Relaxed structures from a DFT study of N on Si's site in SiGe (F-43m)

They can include metastable forms and reference structures, such as a clean host or a free molecule. Learned potentials proposed many of the starting structures, and made any amorphous part.

A periodic cell (Ge128NSi127, charge +1), relaxed in r2SCAN:
256
Lattice="-11.0934 11.0934 11.0934 11.0934 -11.0934 11.0934 11.0934 11.0934 -11.0934" pbc="T T T"
Si 9.705 9.708 -9.704
Ge 8.317 8.322 -8.317
Ge 11.087 11.095 -8.314
Si 9.698 6.941 -6.926
Si 6.927 9.709 -6.928
Si 9.695 12.48 -6.922
Ge 8.314 5.552 -5.541
Ge 5.54 8.325 -5.538
Ge 11.089 8.322 -5.545
Ge 8.3 11.094 -5.528
Ge 5.547 13.869 -5.548
Si 4.157 4.165 -4.154
Si 9.698 4.167 -4.152
Si 6.927 6.939 -4.154
Si 12.473 6.905 -4.187
Si 9.7 9.709 -4.154
Si 4.166 15.261 -4.167
Si 4.15 9.716 -4.15
Si 6.904 12.485 -4.132
Ge 2.772 2.773 -2.773
Ge 8.317 2.776 -2.771
Ge 13.863 2.771 -2.771
Ge 11.089 5.548 -2.771
Ge 16.633 5.541 -2.781
Ge 5.54 5.555 -2.768
Ge 8.31 8.325 -2.768
Ge 13.864 8.301 -2.792
Ge 2.771 8.366 -2.727
Ge 5.5 11.095 -2.727
Si 9.705 1.389 -1.385
Si 15.252 1.385 -1.385
Si 6.927 4.165 -1.384
Si 12.477 4.16 -1.385
Si 18.02 4.158 -1.391
Si 4.15 6.943 -1.377
Si 9.7 6.939 -1.384
Si 15.25 6.928 -1.392
Si 6.923 9.716 -1.377
Si 12.478 9.696 -1.397
Si 1.351 9.765 -1.328
Si 4.101 12.514 -1.328
Si 1.42 15.195 -1.328
Ge 8.319 0 0
Ge 19.412 0 0
Ge 5.545 2.773 0
Ge 11.087 2.778 0.002
Ge 16.639 2.773 0
Ge 2.77 5.545 0.003
Ge 13.866 5.547 0
Ge 8.3 5.565 0.002
Ge 11.092 8.32 0
Ge 5.5 8.366 0.002
Ge 8.32 11.096 0.003
Ge 5.557 13.873 -0.006
Ge 2.779 16.652 -0.006
Ge 0.001 19.415 0.003
Ge 2.613 11.252 0.159
Ge 0.158 13.708 0.159
Si 4.159 -1.385 1.385
Si 1.385 1.387 1.387
Si 6.932 1.387 1.387
Si 12.479 1.387 1.387
Si 18.026 1.387 1.387
Si 4.159 4.159 1.389
Si 9.695 4.171 1.388
Si 15.263 4.171 1.387
Si 1.385 6.934 1.387
Si 12.479 6.933 1.387
Si 6.904 6.961 1.393
Si 9.707 9.706 1.389
Si -1.33 9.765 1.353
Si 4.101 9.765 1.422
N 1.386 12.48 1.387
Si 6.932 12.48 1.387
Si -1.33 15.195 1.421
Si 4.101 15.195 1.353
Si 1.386 18.026 1.387
Ge 0.158 11.252 2.615
Ge 2.613 13.708 2.615
Ge 2.77 -2.772 2.771
Ge 13.866 -2.773 2.774
Ge 5.545 0 2.774
Ge 11.087 -0.005 2.772
Ge 16.639 0 2.774
Ge -2.774 2.773 2.774
Ge 2.777 2.771 2.779
Ge 8.319 2.773 2.774
Ge 13.871 2.778 2.772
Ge 0.001 5.545 2.771
Ge 5.547 5.544 2.777
Ge 11.092 5.547 2.774
Ge 2.778 8.308 2.78
Ge 8.321 8.318 2.777
Ge -2.729 8.366 2.772
Ge 5.557 11.087 2.78
Ge 11.094 11.088 2.779
Ge 5.5 16.594 2.772
Ge -0.007 16.652 2.78
Si 1.42 9.765 4.103
Si 4.101 12.446 4.102
Si -1.33 12.514 4.102
Si 1.351 15.195 4.102
Si 15.25 -4.155 4.166
Si 1.384 -1.385 4.161
Si 6.927 -1.392 4.158
Si 12.477 -1.387 4.159
Si 4.169 1.386 4.171
Si 9.705 1.385 4.159
Si 15.252 1.389 4.159
Si -4.156 4.165 4.158
Si 1.387 4.159 4.161
Si 6.938 4.158 4.166
Si 12.481 4.16 4.159
Si -1.379 6.943 4.151
Si 4.166 6.926 4.168
Si 9.708 6.928 4.166
Si -4.152 9.716 4.151
Si 6.939 9.699 4.168
Si 12.479 9.696 4.171
Si 6.923 15.244 4.151
Si -4.168 15.261 4.168
Si 4.15 18.017 4.151
Ge 5.54 -2.782 5.542
Ge 11.089 -2.775 5.545
Ge 2.772 0 5.547
Ge 8.317 -0.003 5.545
Ge 13.863 0.002 5.546
Ge -0.001 2.773 5.547
Ge 11.094 2.771 5.546
Ge 2.775 5.544 5.549
Ge 13.868 5.548 5.545
Ge -2.769 5.555 5.542
Ge -5.539 8.325 5.542
Ge 0 8.366 5.501
Ge -2.729 11.095 5.501
Ge 8.321 11.091 5.549
Ge -5.55 13.87 5.549
Ge 5.5 13.865 5.501
Ge 2.771 16.594 5.501
Ge 13.864 -5.528 5.566
Ge 5.564 2.772 5.566
Ge 8.324 5.541 5.556
Ge 5.551 8.315 5.552
Ge 11.093 8.301 5.566
Ge 2.779 11.087 5.559
Ge -0.007 13.873 5.559
Si 6.927 -4.166 6.928
Si 4.157 -1.392 6.928
Si 9.698 -1.394 6.926
Si 1.386 1.387 6.934
Si 12.479 1.387 6.934
Si -1.386 4.165 6.928
Si 4.164 4.158 6.939
Si 9.715 4.151 6.943
Si -4.156 6.939 6.928
Si 6.938 6.928 6.939
Si 1.391 6.961 6.906
Si -6.929 9.709 6.928
Si -1.379 9.716 6.924
Si 4.166 9.699 6.941
Si 9.708 9.701 6.939
Si -4.133 12.486 6.906
Si 1.385 12.48 6.934
Si 6.904 12.475 6.906
Si 4.15 15.244 6.924
Si 12.473 -4.132 6.962
Si 6.96 1.381 6.962
Si 12.484 6.906 6.962
Ge 11.089 -5.549 8.319
Ge 8.314 -2.779 8.315
Ge -0.001 0 8.32
Ge 5.543 -0.003 8.319
Ge 11.086 -0.006 8.309
Ge -2.772 2.776 8.319
Ge 2.772 2.773 8.321
Ge 13.872 2.78 8.309
Ge 5.554 5.541 8.326
Ge -5.543 5.552 8.315
Ge 0 5.565 8.302
Ge -8.318 8.322 8.319
Ge -2.769 8.325 8.312
Ge 2.775 8.318 8.323
Ge 8.324 8.312 8.326
Ge -5.529 11.095 8.302
Ge 0.001 11.096 8.322
Ge 5.547 11.091 8.323
Ge 8.3 13.866 8.302
Ge 8.365 2.772 8.366
Ge 11.094 5.501 8.366
Si 12.477 -6.935 9.707
Si 9.698 -4.167 9.7
Si 6.925 -1.394 9.7
Si -1.386 1.389 9.707
Si 4.157 1.385 9.707
Si -4.154 4.167 9.7
Si 1.386 4.17 9.697
Si 6.942 4.151 9.716
Si -6.927 6.941 9.7
Si -1.386 6.939 9.702
Si 4.164 6.928 9.709
Si 9.715 6.924 9.716
Si -9.706 9.708 9.707
Si -4.156 9.709 9.702
Si 1.387 9.706 9.708
Si 6.938 9.701 9.709
Si -6.924 12.48 9.697
Si 9.695 12.48 9.697
Si 9.763 1.352 9.765
Ge 11.087 -8.322 11.089
Ge 8.317 -5.549 11.091
Ge 5.543 -2.775 11.091
Ge 11.086 -2.785 11.088
Ge 2.77 -0.005 11.089
Ge 8.307 -0.006 11.087
Ge 0.001 2.778 11.089
Ge 5.544 2.771 11.096
Ge -2.772 5.548 11.091
Ge 2.772 5.547 11.094
Ge 8.365 5.501 11.095
Ge -5.546 8.322 11.091
Ge -0.001 8.32 11.094
Ge 5.564 8.301 11.095
Ge -8.316 11.095 11.089
Ge 2.777 11.088 11.096
Si 9.705 -6.935 12.479
Si 6.96 -4.132 12.475
Si 4.157 -1.387 12.479
Si 1.385 1.387 12.48
Si 6.932 1.387 12.48
Si -1.386 4.16 12.479
Si 4.157 4.16 12.482
Si -4.189 6.906 12.475
Si 1.385 6.933 12.48
Si 6.96 6.905 12.486
Si -1.398 9.696 12.48
Si 4.169 9.696 12.481
Ge 5.564 -5.528 13.866
Ge 2.772 -2.773 13.867
Ge 5.544 0.002 13.865
Ge -2.773 2.771 13.865
Ge 2.77 2.778 13.872
Ge 8.307 2.78 13.873
Ge -0.001 5.547 13.867
Ge 5.543 5.548 13.87
Ge -2.793 8.301 13.866
Si 4.164 -4.155 15.252
Si -1.387 1.385 15.254
Si 4.157 1.389 15.254
Si 1.385 4.171 15.264
Si -1.393 6.928 15.252
Ge 2.772 0 16.64
Ge -0.001 2.774 16.64
Ge -2.783 5.541 16.635
Si 1.385 1.387 18.027
Si -1.393 4.158 18.022
Ge -0.001 0 19.414

A periodic cell (Ge128NSi127, net moment 1 μB), relaxed in r2SCAN:
256
Lattice="-11.0934 11.0934 11.0934 11.0934 -11.0934 11.0934 11.0934 11.0934 -11.0934" pbc="T T T"
Si 9.706 9.706 -9.705
Ge 8.319 8.319 -8.317
Ge 11.089 11.094 -8.316
Si 9.704 6.934 -6.931
Si 6.929 9.707 -6.929
Si 12.478 9.706 -6.933
Si 9.698 12.48 -6.925
Ge 8.317 5.55 -5.544
Ge 5.541 8.325 -5.538
Ge 11.09 8.319 -5.546
Ge 8.304 11.095 -5.531
Ge 5.547 13.869 -5.546
Si 4.159 4.164 -4.156
Si 9.704 4.162 -4.159
Si 6.929 6.937 -4.156
Si 12.477 6.91 -4.184
Si 9.702 9.707 -4.156
Si 4.162 15.255 -4.16
Si 4.152 9.714 -4.148
Si 6.909 12.482 -4.136
Ge 2.773 2.774 -2.773
Ge 8.319 2.776 -2.774
Ge 11.09 5.547 -2.774
Ge 16.634 5.541 -2.781
Ge 5.541 5.555 -2.768
Ge 8.311 8.325 -2.768
Ge 13.865 8.305 -2.788
Ge 2.776 13.87 -2.772
Ge 2.766 8.362 -2.731
Ge 5.504 11.1 -2.731
Si 9.706 1.388 -1.387
Si 15.253 1.386 -1.387
Si 1.385 4.161 -1.386
Si 6.929 4.164 -1.386
Si 12.478 4.16 -1.387
Si 18.023 4.16 -1.391
Si 4.152 6.945 -1.379
Si 9.702 6.937 -1.386
Si 15.253 6.93 -1.391
Si 6.921 9.714 -1.379
Si 12.48 9.698 -1.395
Si 1.373 9.767 -1.326
Si 4.099 12.493 -1.326
Si 1.399 15.193 -1.326
Ge 8.319 0 -0.001
Ge 19.413 -0.001 0
Ge 5.546 2.774 0
Ge 11.089 2.777 0.001
Ge 16.639 2.774 -0.001
Ge 2.77 5.549 0.003
Ge 13.867 5.547 -0.001
Ge 8.304 5.562 0.002
Ge 11.092 8.32 0
Ge 5.504 8.362 0.007
Ge 8.317 11.096 0.003
Ge 5.545 13.87 -0.003
Ge 2.776 16.638 -0.003
Ge 0.002 19.411 0.003
Ge 2.617 11.249 0.156
Ge 0.155 13.711 0.156
Si 4.159 -1.387 1.386
Si 1.386 1.387 1.387
Si 6.933 1.387 1.387
Si 12.479 1.387 1.387
Si 18.026 1.387 1.387
Si -1.387 4.161 1.386
Si 4.159 4.161 1.388
Si 9.698 4.168 1.387
Si 15.261 4.168 1.387
Si 1.386 6.939 1.387
Si 12.479 6.933 1.387
Si 6.909 6.957 1.389
Si 9.705 9.707 1.388
Si -1.327 9.767 1.374
Si 4.099 9.767 1.4
N 1.386 12.48 1.387
Si 6.927 12.48 1.387
Si -1.327 15.193 1.4
Si 4.099 15.193 1.374
Si 1.386 18.02 1.387
Ge 0.155 11.249 2.618
Ge 2.617 13.71 2.617
Ge 13.867 -2.773 2.774
Ge 5.546 -0.001 2.774
Ge 11.089 -0.004 2.773
Ge 16.639 -0.001 2.774
Ge -2.774 2.774 2.774
Ge 2.776 2.773 2.777
Ge 8.319 2.774 2.774
Ge 13.87 2.777 2.773
Ge 0.002 5.549 2.771
Ge 5.546 5.547 2.776
Ge 11.092 5.547 2.774
Ge 2.776 8.321 2.777
Ge 8.319 8.32 2.776
Ge -2.732 8.362 2.767
Ge 5.545 11.09 2.777
Ge 11.094 11.09 2.777
Ge -2.772 13.87 2.777
Ge 8.317 13.864 2.771
Ge -0.004 16.638 2.777
Ge 5.504 16.598 2.767
Ge 2.77 19.411 2.771
Si 1.399 9.767 4.1
Si -1.327 12.493 4.1
Si 4.099 12.467 4.1
Si 1.373 15.193 4.1
Si 15.253 -4.157 4.164
Si 6.929 -1.391 4.16
Si 12.478 -1.386 4.161
Si 4.168 1.387 4.168
Si 9.706 1.386 4.161
Si 15.253 1.388 4.161
Si -4.157 4.164 4.16
Si 1.387 4.161 4.16
Si 6.936 4.16 4.165
Si 12.48 4.16 4.161
Si -1.38 6.945 4.153
Si 4.162 6.933 4.162
Si 9.706 6.93 4.165
Si -4.149 9.714 4.153
Si 6.933 9.705 4.162
Si 12.479 9.698 4.168
Si 9.705 12.479 4.16
Si 6.921 15.246 4.153
Si -4.161 15.255 4.162
Si 4.152 18.015 4.153
Ge 5.541 -2.782 5.542
Ge 11.09 -2.774 5.548
Ge 2.773 -0.001 5.547
Ge 8.319 -0.003 5.548
Ge 13.864 0.002 5.549
Ge -0.001 2.774 5.547
Ge 11.095 2.771 5.549
Ge 2.775 5.547 5.547
Ge 13.869 5.547 5.548
Ge -2.769 5.555 5.542
Ge -5.539 8.325 5.542
Ge 5.549 8.317 5.55
Ge 0.006 8.362 5.505
Ge -2.732 11.1 5.505
Ge 2.776 11.09 5.545
Ge 8.319 11.091 5.547
Ge -5.546 13.869 5.547
Ge -0.004 13.87 5.545
Ge 5.504 13.86 5.505
Ge 2.766 16.598 5.505
Ge 13.864 -5.531 5.562
Ge 5.561 2.772 5.562
Ge 8.325 5.541 5.555
Ge 11.094 8.305 5.562
Si 6.929 -4.164 6.93
Si 4.159 -1.391 6.93
Si 9.704 -1.389 6.933
Si 1.386 1.387 6.934
Si 12.479 1.387 6.94
Si -1.387 4.164 6.93
Si 4.164 4.16 6.937
Si 9.713 4.153 6.945
Si -4.157 6.937 6.93
Si 6.936 6.93 6.937
Si 1.388 6.957 6.91
Si -6.93 9.707 6.93
Si -1.38 9.714 6.922
Si 4.162 9.705 6.934
Si 9.706 9.702 6.937
Si -4.137 12.482 6.91
Si 1.386 12.48 6.927
Si 6.909 12.478 6.91
Si 4.152 15.246 6.922
Si 12.477 -4.136 6.957
Si 6.957 1.384 6.957
Si 12.482 6.909 6.957
Ge 11.09 -5.546 8.32
Ge 8.316 -2.776 8.317
Ge -0.001 0 8.32
Ge 5.547 -0.003 8.32
Ge 11.089 -0.004 8.322
Ge -2.775 2.776 8.32
Ge 2.774 2.774 8.32
Ge -5.544 5.55 8.317
Ge 5.554 5.541 8.326
Ge 0.001 5.562 8.305
Ge -8.318 8.319 8.32
Ge -2.769 8.325 8.312
Ge 2.775 8.32 8.32
Ge 8.325 8.312 8.326
Ge -5.532 11.095 8.305
Ge 0.002 11.096 8.318
Ge 5.546 11.091 8.319
Ge 2.77 13.864 8.318
Ge 8.304 13.865 8.305
Ge 8.361 2.767 8.362
Ge 11.099 5.505 8.362
Si 9.704 -4.161 9.705
Si 6.932 -1.389 9.705
Si -1.388 1.388 9.707
Si 4.16 1.386 9.707
Si -4.16 4.162 9.705
Si 1.386 4.168 9.699
Si 6.945 4.153 9.714
Si -6.932 6.934 9.705
Si -1.387 6.937 9.703
Si 4.164 6.93 9.707
Si 9.713 6.921 9.714
Si -9.706 9.706 9.707
Si -4.157 9.707 9.703
Si 1.387 9.707 9.706
Si 6.936 9.702 9.707
Si -6.926 12.48 9.699
Si 9.698 12.48 9.699
Si 9.766 1.373 9.767
Ge 11.089 -8.321 11.09
Ge 8.319 -5.546 11.091
Ge 5.547 -2.774 11.091
Ge 11.089 -2.772 11.09
Ge 2.772 -0.004 11.09
Ge 8.321 -0.004 11.09
Ge 0 2.777 11.09
Ge 5.549 2.771 11.096
Ge -2.775 5.547 11.091
Ge 2.774 5.547 11.093
Ge 8.361 5.505 11.1
Ge -5.547 8.319 11.091
Ge -0.001 8.32 11.093
Ge 5.561 8.305 11.095
Ge -8.317 11.094 11.09
Ge 2.776 11.09 11.094
Si 6.957 -4.136 12.478
Si 4.16 -1.386 12.479
Si 1.386 1.387 12.48
Si 6.939 1.387 12.48
Si -1.388 4.16 12.479
Si 4.16 4.16 12.481
Si -4.184 6.909 12.478
Si 1.386 6.933 12.48
Si 6.957 6.909 12.482
Si -1.396 9.698 12.481
Si 4.168 9.698 12.48
Ge 5.561 -5.531 13.865
Ge 2.774 -2.773 13.867
Ge 5.549 0.002 13.865
Ge 2.772 2.777 13.871
Ge -0.001 5.547 13.867
Ge 5.547 5.547 13.869
Ge -2.789 8.305 13.865
Si 4.164 -4.157 15.253
Si 4.16 1.388 15.253
Si 1.386 4.168 15.262
Si -1.391 6.93 15.253
Ge 2.774 0 16.64
Ge -0.001 2.774 16.64
Ge -2.782 5.541 16.635
Si 1.386 1.387 18.027
Si -1.391 4.16 18.024
Ge -0.001 -0.001 19.414

A periodic cell (Ge128NSi127, charge -1), relaxed in r2SCAN:
256
Lattice="-11.0934 11.0934 11.0934 11.0934 -11.0934 11.0934 11.0934 11.0934 -11.0934" pbc="T T T"
Ge 8.315 8.315 -8.316
Ge 11.085 11.091 -8.313
Si 6.928 9.705 -6.926
Si 12.478 9.699 -6.936
Si 9.691 12.477 -6.919
Ge 11.087 8.307 -5.558
Ge 5.536 8.33 -5.53
Ge 8.292 11.095 -5.52
Ge 5.535 13.873 -5.533
Si 4.167 4.163 -4.162
Si 6.932 6.934 -4.16
Si 12.48 6.891 -4.203
Si 9.703 9.7 -4.162
Si 4.145 9.721 -4.138
Si 6.89 12.479 -4.117
Si 4.142 15.247 -4.139
Ge 2.778 2.775 -2.776
Ge 11.091 5.546 -2.779
Ge 16.632 5.544 -2.784
Ge 5.539 5.557 -2.771
Ge 8.309 8.327 -2.771
Ge 13.865 8.294 -2.8
Ge 11.091 11.088 -2.776
Ge 8.314 13.868 -2.772
Ge 5.542 16.64 -2.773
Ge 2.756 8.397 -2.699
Ge 5.469 11.111 -2.698
Si 15.251 1.391 -1.384
Si 1.387 4.162 -1.388
Si 6.93 4.163 -1.389
Si 12.48 4.162 -1.388
Si 4.153 6.949 -1.378
Si 9.704 6.936 -1.389
Si 6.917 9.713 -1.378
Si 12.483 9.692 -1.402
Si 9.704 12.479 -1.388
Si 6.929 15.253 -1.386
Si 4.142 18.006 -1.38
Si 1.389 20.794 -1.386
Si 1.362 9.815 -1.275
Si 4.051 12.504 -1.275
Ge 13.859 0.007 0.002
Ge 19.416 -0.001 0.007
Ge -0.001 2.774 -0.001
Ge 5.548 2.771 -0.003
Ge 11.092 2.774 -0.001
Ge 16.641 2.776 0.002
Ge 8.322 5.544 -0.001
Ge 13.872 5.55 -0.002
Ge 2.771 5.55 0.001
Ge 0 8.321 0.001
Ge 5.548 8.318 0.011
Ge 11.095 8.319 -0.003
Ge 8.316 11.095 0.001
Ge 5.546 13.866 0.001
Ge 2.73 16.601 -0.028
Ge 0.104 13.762 0.105
Ge 2.679 11.187 0.302
Si 15.244 -1.378 1.389
Si 1.382 1.383 1.383
Si 6.932 1.383 1.387
Si 12.476 1.391 1.391
Si 18.026 1.387 1.391
Si -1.389 4.162 1.388
Si 4.158 4.158 1.383
Si 9.707 4.159 1.388
Si 15.267 4.175 1.39
Si 1.393 6.939 1.394
Si 6.937 6.929 1.39
Si 12.483 6.934 1.387
Si 4.176 9.69 1.428
Si 9.708 9.709 1.383
Si -1.276 9.815 1.363
Si 6.927 12.473 1.394
Si 4.051 15.142 1.363
Si 1.381 18.004 1.382
Si -1.386 20.794 1.39
N 1.889 11.977 1.89
Ge 0.301 11.187 2.68
Ge 2.679 13.565 2.68
Ge -0.029 16.601 2.73
Ge 13.864 -2.77 2.779
Ge 5.543 -0.006 2.772
Ge 11.086 -0.007 2.776
Ge 16.637 0.002 2.779
Ge -2.777 2.775 2.779
Ge 2.766 2.772 2.767
Ge 8.323 2.767 2.775
Ge 13.873 2.781 2.776
Ge 5.552 5.535 2.772
Ge 11.099 5.543 2.774
Ge 0 5.55 2.772
Ge 2.798 8.294 2.798
Ge 8.331 8.314 2.772
Ge -2.699 8.397 2.756
Ge 5.572 11.069 2.798
Ge 8.316 13.866 2.772
Ge 5.469 16.565 2.756
Ge 2.763 19.402 2.764
Si -4.139 9.721 4.146
Si -1.276 12.504 4.052
Si 1.362 15.142 4.052
Si -4.14 15.247 4.143
Si -1.381 18.006 4.143
Si 4.145 18.005 4.146
Si 9.703 -4.157 4.167
Si 15.254 -4.155 4.168
Si 6.928 -1.394 4.162
Si 12.478 -1.384 4.168
Si 4.15 1.384 4.151
Si 9.707 1.383 4.166
Si 15.25 1.388 4.168
Si -4.163 4.163 4.167
Si 1.382 4.158 4.158
Si 6.934 4.153 4.158
Si 12.483 4.159 4.166
Si -1.379 6.949 4.154
Si 4.173 6.909 4.174
Si 9.713 6.932 4.158
Si 1.427 9.69 4.177
Si 6.958 9.693 4.174
Si 4.176 12.439 4.177
Si 6.917 15.245 4.154
Ge 5.536 -2.79 5.537
Ge 2.771 -0.006 5.544
Ge -0.004 2.771 5.548
Ge 5.535 2.769 5.536
Ge 8.318 5.548 5.538
Ge -2.771 5.557 5.54
Ge -5.531 8.33 5.537
Ge 0.011 8.318 5.549
Ge 11.098 8.331 5.536
Ge -2.699 11.111 5.47
Ge -5.534 13.873 5.536
Ge 0 13.866 5.546
Ge 5.548 13.856 5.549
Ge -2.774 16.64 5.542
Ge 2.756 16.565 5.47
Ge 13.865 -5.519 5.573
Ge 11.087 -2.762 5.56
Ge 8.316 -0.003 5.552
Ge 13.856 0.01 5.559
Ge 11.092 2.774 5.556
Ge 2.771 5.535 5.553
Ge 13.87 5.551 5.552
Ge 5.553 8.313 5.554
Ge 2.798 11.069 5.573
Ge 8.331 11.095 5.553
Si 9.704 -6.93 6.931
Si 6.932 -4.159 6.932
Si 4.161 -1.394 6.929
Si 1.386 1.383 6.933
Si 6.921 1.392 6.922
Si -1.39 4.163 6.931
Si 4.157 4.153 6.935
Si 9.696 4.17 6.929
Si -4.161 6.934 6.932
Si 1.389 6.929 6.938
Si 6.936 6.93 6.937
Si 12.474 6.945 6.922
Si -6.926 9.705 6.929
Si -1.379 9.713 6.917
Si 9.713 9.709 6.935
Si -4.118 12.479 6.89
Si 1.393 12.473 6.928
Si 6.937 12.477 6.938
Si 4.153 15.245 6.917
Si -1.387 15.253 6.93
Si 12.48 -4.117 6.976
Si 9.713 -1.369 6.954
Si 12.474 1.392 6.956
Si 4.173 9.693 6.958
Ge 8.322 -8.319 8.323
Ge 11.091 -5.541 8.321
Ge 8.319 -2.769 8.32
Ge 5.551 -0.003 8.316
Ge 2.774 2.767 8.323
Ge 8.303 2.78 8.303
Ge -0.002 5.544 8.323
Ge 5.538 5.548 8.319
Ge 11.086 5.563 8.304
Ge -8.317 8.315 8.316
Ge -2.771 8.327 8.31
Ge 2.771 8.314 8.332
Ge 8.318 8.329 8.319
Ge -5.521 11.095 8.293
Ge 0 11.095 8.317
Ge 5.552 11.095 8.332
Ge -2.773 13.868 8.315
Ge 2.771 13.866 8.317
Ge 11.064 0.043 8.359
Ge 13.823 2.802 8.359
Si 9.707 -9.708 9.708
Si 6.93 -6.93 9.704
Si 4.167 -4.157 9.704
Si 9.706 -4.156 9.707
Si 6.953 -1.369 9.713
Si 4.165 1.384 9.708
Si 9.724 1.495 9.725
Si 12.371 4.142 9.725
Si 1.387 4.159 9.708
Si 6.928 4.17 9.697
Si -1.39 6.936 9.704
Si 4.157 6.932 9.714
Si 9.696 6.938 9.697
Si -4.163 9.7 9.704
Si 1.382 9.708 9.709
Si 6.934 9.709 9.714
Si -6.92 12.477 9.692
Si -1.389 12.479 9.705
Ge 8.32 -5.541 11.092
Ge 5.559 -2.762 11.088
Ge 2.775 -0.007 11.086
Ge 8.358 0.043 11.065
Ge -0.001 2.774 11.093
Ge 5.555 2.774 11.093
Ge -2.78 5.546 11.092
Ge 2.774 5.543 11.1
Ge 8.303 5.563 11.087
Ge -5.559 8.307 11.088
Ge -0.003 8.319 11.096
Ge 5.535 8.331 11.098
Ge 11.092 8.311 11.093
Ge -8.314 11.091 11.086
Ge -2.777 11.088 11.091
Si 9.724 4.142 12.372
Si 6.975 -4.117 12.481
Si 4.167 -1.384 12.479
Si 1.39 1.391 12.476
Si 6.955 1.392 12.475
Si -1.389 4.162 12.481
Si 4.165 4.159 12.483
Si -4.204 6.891 12.481
Si 1.386 6.934 12.484
Si 6.921 6.945 12.475
Si -6.937 9.699 12.479
Si -1.402 9.692 12.483
Ge 8.358 2.802 13.824
Ge 5.573 -5.519 13.865
Ge 2.778 -2.77 13.865
Ge 0.001 0.007 13.86
Ge 5.558 0.01 13.857
Ge 2.775 2.781 13.874
Ge -0.003 5.55 13.873
Ge 5.551 5.551 13.87
Ge -2.801 8.294 13.865
Si 1.389 -1.378 15.245
Si 4.167 -4.155 15.255
Si -1.385 1.391 15.252
Si 4.167 1.388 15.251
Si 1.389 4.175 15.268
Ge 2.779 0.002 16.637
Ge 0.002 2.776 16.642
Ge -2.785 5.544 16.633
Si 1.39 1.387 18.027
Ge 0.006 -0.001 19.417
